Relaxed surfaces of Cr2Ge2ZrTi (I4mm)

Miller indices refer to the conventional cell with roughly a = 3.7 Å, c = 13.9 Å. A slab's termination, or an adsorbate's site, needn't be the most stable one. Unless it was free, the lattice is the bulk crystal's, which may come from another functional.

A (001) slab (4 Cr, 4 Ge, 2 Ti and 2 Zr atoms), relaxed in r2SCAN with the first 4 atoms held:
12
Lattice="3.7265 0 0 0 3.7265 0 0 0 27.0874" pbc="T T F"
Ge 1.863 1.863 11.834
Zr 0 0 12.517
Ti 1.863 1.863 14.57
Ge 0 0 15.217
Ti 0 0 7.904
Ge 1.863 1.863 8.033
Cr 1.863 0 9.985
Cr 0 1.863 9.985
Cr 1.863 0 17.033
Cr 0 1.863 17.034
Ge 0 0 18.937
Zr 1.863 1.863 19.445

A (112) slab (10 Cr, 10 Ge, 5 Ti and 5 Zr atoms, net moment 0.2 μB), relaxed in r2SCAN with the first 9 atoms held:
30
Lattice="5.27 0 0 0 7.5454 0 0 0 26.0579" pbc="T T F"
Ti 2.635 3.385 10.925
Ge 0 3.991 11.151
Ge 0 7.446 12.438
Zr 2.635 0.541 12.677
Cr 1.318 5.241 13.022
Cr 3.953 5.241 13.022
Ti 0 2.465 13.394
Ge 2.635 3.071 13.62
Ge 2.635 6.526 14.907
Ge 0.002 1.781 7.337
Zr 2.628 2.334 7.824
Cr 3.937 7.122 8.038
Cr 1.195 7.083 8.158
Ge 2.624 4.919 8.529
Ti 5.235 4.217 8.586
Ge 2.636 0.834 10
Zr 5.269 1.475 10.18
Cr 4.031 6.17 10.442
Cr 1.42 6.13 10.585
Zr 5.26 7.133 15.173
Cr 1.184 4.374 15.44
Cr 3.829 4.301 15.629
Ti 2.621 1.519 15.823
Ge 5.256 2.166 15.981
Zr 2.631 6.305 17.586
Ge 0.002 5.596 17.665
Cr 1.475 3.416 17.789
Ti 0.031 0.695 18.046
Cr 4.017 3.362 17.987
Ge 2.676 1.24 18.572

A (110) slab (16 Cr, 16 Ge, 8 Ti and 8 Zr atoms, net moment 1.6 μB), relaxed in r2SCAN with the first 20 atoms held:
48
Lattice="5.27 0 0 0 14.1407 0 0 0 25.54" pbc="T T F"
Ge 2.635 1.858 11.453
Zr 0 2.541 11.453
Ti 2.635 4.595 11.453
Ge 0 5.241 11.453
Ge 0 8.928 11.453
Zr 2.635 9.612 11.453
Ti 0 11.665 11.453
Ge 2.635 12.311 11.453
Cr 1.318 7.066 12.77
Cr 3.953 7.066 12.77
Cr 1.318 14.136 12.77
Cr 3.953 14.136 12.77
Ge 0 1.858 14.088
Zr 2.635 2.541 14.088
Ti 0 4.595 14.088
Ge 2.635 5.241 14.088
Ge 2.635 8.928 14.088
Zr 0 9.612 14.088
Ti 2.635 11.665 14.088
Ge 0 12.311 14.088
Cr 1.26 14.13 7.576
Cr 3.731 14.12 7.87
Ge 5.252 2.038 8.521
Ge 2.655 8.916 8.681
Ge 5.261 12.187 8.725
Ge 2.624 5.237 8.797
Zr 2.623 2.565 8.863
Zr 0.008 9.54 8.886
Ti 5.258 4.598 9.04
Ti 2.618 11.617 8.982
Cr 1.299 7.073 10.01
Cr 1.407 14.125 10.012
Cr 3.895 7.072 10.078
Cr 4.148 0.001 10.248
Cr 1.122 7.072 15.292
Cr 1.375 0.001 15.462
Cr 3.971 0.002 15.53
Cr 3.863 7.055 15.528
Ti 0.012 11.668 16.5
Ti 2.652 4.547 16.558
Zr 5.262 2.47 16.654
Zr 2.647 9.635 16.677
Ge 2.646 12.308 16.743
Ge 0.009 5.117 16.815
Ge 2.615 1.846 16.859
Ge 0.018 9.108 17.019
Cr 1.54 7.05 17.67
Cr 4.01 7.059 17.964
